Relaxed structures from a DFT study of atomic C adsorbed on N-terminated ε-TaN(10-11)

They can include metastable forms and reference structures, such as a clean host or a free molecule. Learned potentials proposed many of the starting structures, and made any amorphous part.

A slab (CN48Ta48), relaxed in rev-vdW-DF2 with the first 56 atoms held:
97
Lattice="10.7408 0 0 0 10.4199 0 0 0 22.5" pbc="T T F"
N 3.712 1.023 6
N 9.083 3.628 6
N 3.712 6.233 6
N 9.083 8.838 6
Ta 5.541 0 6.553
Ta 0.17 2.605 6.553
Ta 5.541 5.21 6.553
Ta 0.17 7.815 6.553
Ta 2.224 0 6.961
N 7.594 0.559 6.961
Ta 7.594 2.605 6.961
N 2.224 3.164 6.961
Ta 2.224 5.21 6.961
N 7.594 5.769 6.961
Ta 7.594 7.815 6.961
N 2.224 8.374 6.961
Ta 9.648 0 7.369
Ta 4.277 2.605 7.369
Ta 9.648 5.21 7.369
Ta 4.277 7.815 7.369
N 0.735 1.023 7.922
N 6.106 3.628 7.922
N 0.735 6.233 7.922
N 6.106 8.838 7.922
N 5.292 1.023 8.447
N 10.662 3.628 8.447
N 5.292 6.233 8.447
N 10.662 8.838 8.447
Ta 7.12 0 9
Ta 1.75 2.605 9
Ta 7.12 5.21 9
Ta 1.75 7.815 9
Ta 3.803 0 9.408
N 9.174 0.559 9.408
Ta 9.174 2.605 9.408
N 3.803 3.164 9.408
Ta 3.803 5.21 9.408
N 9.174 5.769 9.408
Ta 9.174 7.815 9.408
N 3.803 8.374 9.408
Ta 0.486 0 9.816
Ta 5.857 2.605 9.816
Ta 0.486 5.21 9.816
Ta 5.857 7.815 9.816
N 2.315 1.023 10.369
N 7.685 3.628 10.369
N 2.315 6.233 10.369
N 7.685 8.838 10.369
N 6.872 1.023 10.894
N 1.501 3.628 10.894
N 6.872 6.233 10.894
N 1.501 8.838 10.894
Ta 8.7 0 11.447
Ta 3.33 2.605 11.447
Ta 8.7 5.21 11.447
Ta 3.33 7.815 11.447
Ta 5.374 5.204 11.847
Ta 5.388 10.414 11.846
N 0.009 0.552 11.857
Ta 0.021 2.593 11.857
N 5.376 3.159 11.855
N 0.011 5.753 11.851
Ta 0.016 7.802 11.86
N 5.381 8.371 11.863
Ta 2.063 0 12.261
Ta 7.429 2.607 12.271
Ta 2.081 5.199 12.253
Ta 7.416 7.829 12.279
N 3.902 1.02 12.79
N 9.279 3.632 12.811
N 3.9 6.237 12.8
N 9.258 8.852 12.796
N 8.415 1.017 13.319
N 3.05 3.604 13.336
N 3.033 8.826 13.322
N 8.446 6.21 13.414
Ta 10.341 0.038 13.937
Ta 4.963 2.631 13.935
Ta 10.409 5.175 13.911
Ta 4.955 7.848 13.941
Ta 6.857 0.028 14.27
N 1.633 0.579 14.318
Ta 1.507 2.584 14.26
N 7.005 3.183 14.344
Ta 6.775 5.19 14.342
N 1.631 5.795 14.32
Ta 1.498 7.83 14.259
N 6.961 8.44 14.307
Ta 3.717 0.04 14.598
Ta 9.105 2.592 14.601
Ta 3.702 5.248 14.606
Ta 9.03 7.934 14.637
C 8.687 5.861 14.971
N 5.357 0.985 15.166
N 0.009 3.542 15.157
N 5.307 6.221 15.197
N 0.012 8.791 15.163

A slab (CN48Ta48), relaxed in rev-vdW-DF2 with the first 56 atoms held:
97
Lattice="10.7408 0 0 0 10.4199 0 0 0 22.5" pbc="T T F"
N 3.712 1.023 6
N 9.083 3.628 6
N 3.712 6.233 6
N 9.083 8.838 6
Ta 5.541 0 6.553
Ta 0.17 2.605 6.553
Ta 5.541 5.21 6.553
Ta 0.17 7.815 6.553
Ta 2.224 0 6.961
N 7.594 0.559 6.961
Ta 7.594 2.605 6.961
N 2.224 3.164 6.961
Ta 2.224 5.21 6.961
N 7.594 5.769 6.961
Ta 7.594 7.815 6.961
N 2.224 8.374 6.961
Ta 9.648 0 7.369
Ta 4.277 2.605 7.369
Ta 9.648 5.21 7.369
Ta 4.277 7.815 7.369
N 0.735 1.023 7.922
N 6.106 3.628 7.922
N 0.735 6.233 7.922
N 6.106 8.838 7.922
N 5.292 1.023 8.447
N 10.662 3.628 8.447
N 5.292 6.233 8.447
N 10.662 8.838 8.447
Ta 7.12 0 9
Ta 1.75 2.605 9
Ta 7.12 5.21 9
Ta 1.75 7.815 9
Ta 3.803 0 9.408
N 9.174 0.559 9.408
Ta 9.174 2.605 9.408
N 3.803 3.164 9.408
Ta 3.803 5.21 9.408
N 9.174 5.769 9.408
Ta 9.174 7.815 9.408
N 3.803 8.374 9.408
Ta 0.486 0 9.816
Ta 5.857 2.605 9.816
Ta 0.486 5.21 9.816
Ta 5.857 7.815 9.816
N 2.315 1.023 10.369
N 7.685 3.628 10.369
N 2.315 6.233 10.369
N 7.685 8.838 10.369
N 6.872 1.023 10.894
N 1.501 3.628 10.894
N 6.872 6.233 10.894
N 1.501 8.838 10.894
Ta 8.7 0 11.447
Ta 3.33 2.605 11.447
Ta 8.7 5.21 11.447
Ta 3.33 7.815 11.447
N 0.011 0.543 11.863
Ta 0.025 2.586 11.857
N 5.386 3.168 11.866
Ta 5.385 5.204 11.852
N 0.006 5.756 11.875
Ta 0.014 7.8 11.86
N 5.378 8.372 11.852
Ta 5.387 10.415 11.85
Ta 7.441 7.838 12.248
Ta 7.441 2.608 12.279
Ta 2.06 5.203 12.276
Ta 2.065 10.412 12.263
N 3.901 1.025 12.798
N 9.287 3.619 12.828
N 3.908 6.229 12.806
N 9.263 8.839 12.802
N 8.394 6.249 13.207
N 8.425 0.998 13.343
N 3.048 3.604 13.342
N 3.046 8.814 13.335
Ta 4.988 2.648 13.939
Ta 4.992 7.821 13.94
Ta 10.348 10.382 13.938
Ta 10.3 5.195 13.984
Ta 6.844 0.006 14.26
N 1.628 0.55 14.319
Ta 1.503 2.566 14.254
N 1.602 5.795 14.328
Ta 1.485 7.815 14.264
N 6.997 8.418 14.322
N 7.039 3.207 14.361
Ta 7.016 5.262 14.434
Ta 3.727 0.031 14.59
Ta 9.083 2.583 14.628
Ta 3.747 5.251 14.613
Ta 8.987 7.704 14.69
N 0.021 3.507 15.141
N 5.365 0.984 15.16
N 5.374 6.202 15.174
N 10.713 8.718 15.15
C 8.781 5.808 15.515
